Relaxed point defects in Cs4Rb8SbAs7Cu12O32 (R3m)

Each is one defect in a periodic cell, named by the atoms that it adds and removes. Nearby atoms may have rearranged, and its site needn't be the most stable one. Unless it was free, the lattice is the bulk crystal's, which may come from another functional.

One O vacancy (As7Cs4Cu12O31Rb8Sb, charge +2), loosely relaxed in r2SCAN:
63
Lattice="-6.1772 3.5664 8.8731 -6.1772 -3.5664 -8.8731 0 -7.1328 8.8731" pbc="T T T"
Rb -6.183 -3.566 -6.483
Sb -6.174 -3.577 -2.632
O -6.172 -5.263 -1.66
O -7.648 -2.71 -1.693
O -4.704 -2.713 -1.683
Cu -6.172 -5.363 0.127
Cu -7.733 -2.654 0.097
Cu -4.626 -2.671 0.108
O -7.58 -8.006 1.767
O -4.778 -8.006 1.769
O -10.72 -2.566 1.765
O -1.643 -2.572 1.768
O -9.338 -0.126 1.768
O -3.026 -0.133 1.768
O -7.934 -2.536 1.927
O -4.428 -2.544 1.938
O -6.178 -5.597 1.962
Rb -9.253 -5.338 2.091
Rb -3.1 -5.341 2.091
Rb -6.179 0.003 2.088
As -6.18 -7.254 2.445
As -9.371 -1.718 2.435
As -2.992 -1.722 2.44
O -6.179 -7.512 4.079
O -9.565 -1.617 4.074
O -2.79 -1.616 4.077
Cs -6.182 -3.558 4.438
O -9.249 -5.33 4.754
O -3.115 -5.33 4.753
O -6.186 -0.044 4.754
As -9.259 -5.351 6.404
As -3.099 -5.347 6.403
As -6.18 -0.025 6.405
Rb -9.259 -1.797 6.746
Rb -3.094 -1.792 6.749
Rb -6.178 -7.116 6.752
O -9.27 -6.964 7.013
O -3.089 -6.96 7.014
O -10.662 -4.553 7.023
O -7.865 -4.539 7.023
O -4.493 -4.534 7.023
O -1.696 -4.548 7.019
O -6.178 -1.633 7.031
O -7.572 0.793 7.02
O -4.787 0.795 7.014
Cu -9.315 -7.111 8.829
Cu -3.043 -7.11 8.83
Cu -10.808 -4.505 8.835
Cu -1.549 -4.507 8.832
Cu -7.722 -4.446 8.835
Cu -4.634 -4.443 8.835
Cu -6.177 -1.777 8.847
Cu -7.694 0.895 8.833
Cu -4.668 0.9 8.829
O -7.575 -4.361 10.648
O -4.778 -4.36 10.647
O -6.176 -1.936 10.664
As -6.177 -3.554 11.262
O -6.176 -3.576 12.914
Cs -9.136 -5.273 13.302
Cs -3.218 -5.273 13.298
Cs -6.178 -0.152 13.305
Rb -6.181 -3.579 15.6

One O vacancy (As7Cs4Cu12O31Rb8Sb), loosely relaxed in r2SCAN:
63
Lattice="-6.1772 3.5664 8.8731 -6.1772 -3.5664 -8.8731 0 -7.1328 8.8731" pbc="T T T"
Rb -6.182 -3.564 -6.663
Sb -6.178 -3.572 -2.738
O -6.176 -5.287 -1.81
O -7.662 -2.719 -1.808
O -4.695 -2.716 -1.808
Cu -4.646 -8.042 -0.009
Cu -6.177 -5.433 -0.003
Cu -1.541 -2.658 -0.01
Cu -7.793 -2.634 -0.001
Cu -4.566 -2.637 -0.002
O -7.578 -7.993 1.821
O -4.778 -7.994 1.821
O -6.177 -5.574 1.849
O -10.714 -2.563 1.82
O -1.646 -2.565 1.82
O -9.314 -0.137 1.819
O -3.047 -0.141 1.818
O -7.92 -2.558 1.854
O -4.441 -2.564 1.853
Rb -9.238 -5.331 2.084
Rb -3.115 -5.334 2.083
Rb -6.178 -0.03 2.084
As -6.178 -7.194 2.441
As -3.036 -1.752 2.441
As -9.325 -1.748 2.443
O -6.177 -7.276 4.098
O -9.403 -1.702 4.099
O -2.96 -1.707 4.097
Cs -6.177 -3.568 4.432
O -9.274 -5.353 4.773
O -3.084 -5.354 4.773
O -6.179 0.006 4.774
As -9.269 -5.35 6.429
As -3.09 -5.35 6.429
As -6.179 -0.001 6.43
Rb -6.18 -7.135 6.794
Rb -9.268 -1.785 6.794
Rb -3.09 -1.784 6.793
O -9.273 -6.965 7.036
O -3.086 -6.965 7.036
O -10.669 -4.548 7.036
O -7.867 -4.542 7.031
O -4.492 -4.542 7.031
O -1.69 -4.548 7.036
O -6.178 -1.618 7.033
O -7.575 0.811 7.036
O -4.784 0.812 7.035
Cu -9.288 -7.133 8.863
Cu -3.074 -7.136 8.863
Cu -7.729 -4.464 8.859
Cu -4.626 -4.464 8.859
Cu -1.535 -4.473 8.864
Cu -6.177 -1.776 8.86
Cu -4.641 0.91 8.863
O -7.577 -4.376 10.684
O -4.776 -4.376 10.684
O -6.176 -1.951 10.684
As -6.176 -3.568 11.285
O -6.176 -3.57 12.943
Cs -9.126 -5.269 13.326
Cs -3.231 -5.269 13.326
Cs -6.179 -0.165 13.328
Rb -6.179 -3.567 15.654

One O vacancy (As7Cs4Cu12O31Rb8Sb, charge +1, atomic moments summing to 1 μB), loosely relaxed in r2SCAN:
63
Lattice="-6.1772 3.5664 8.8731 -6.1772 -3.5664 -8.8731 0 -7.1328 8.8731" pbc="T T T"
Rb -6.183 -3.563 -6.518
Sb -6.174 -3.579 -2.645
O -6.175 -5.264 -1.675
O -7.646 -2.703 -1.702
O -4.706 -2.704 -1.696
Cu -6.176 -5.391 0.123
Cu -7.74 -2.634 0.094
Cu -4.619 -2.643 0.102
O -7.581 -8.006 1.773
O -4.775 -8.006 1.774
O -10.711 -2.571 1.769
O -1.65 -2.573 1.771
O -9.326 -0.128 1.771
O -3.036 -0.13 1.771
O -7.926 -2.536 1.936
O -4.435 -2.54 1.944
O -6.178 -5.595 1.97
Rb -9.247 -5.343 2.069
Rb -3.107 -5.344 2.069
Rb -6.178 0.007 2.073
As -6.179 -7.254 2.444
As -9.365 -1.718 2.436
As -2.996 -1.72 2.439
O -6.179 -7.506 4.083
O -9.559 -1.617 4.078
O -2.798 -1.615 4.081
Cs -6.179 -3.561 4.446
O -3.121 -5.331 4.75
O -9.238 -5.33 4.751
O -6.184 -0.051 4.754
As -9.256 -5.348 6.405
As -3.101 -5.347 6.404
As -6.18 -0.028 6.407
Rb -6.178 -7.118 6.767
Rb -9.271 -1.797 6.773
Rb -3.085 -1.795 6.774
O -9.262 -6.965 7.003
O -3.096 -6.963 7.003
O -10.662 -4.551 7.009
O -7.863 -4.536 7.022
O -4.495 -4.534 7.02
O -1.695 -4.549 7.006
O -6.18 -1.636 7.032
O -7.575 0.793 7.008
O -4.784 0.792 7.005
Cu -9.287 -7.116 8.826
Cu -3.072 -7.117 8.826
Cu -10.814 -4.489 8.829
Cu -7.725 -4.451 8.842
Cu -4.63 -4.45 8.84
Cu -1.545 -4.491 8.828
Cu -7.711 0.891 8.828
Cu -4.649 0.891 8.825
Cu -6.179 -1.778 8.854
O -7.577 -4.366 10.662
O -4.777 -4.365 10.661
O -6.177 -1.939 10.676
As -6.177 -3.559 11.267
O -6.177 -3.577 12.924
Cs -9.144 -5.275 13.305
Cs -3.212 -5.276 13.304
Cs -6.18 -0.147 13.313
Rb -6.181 -3.575 15.634
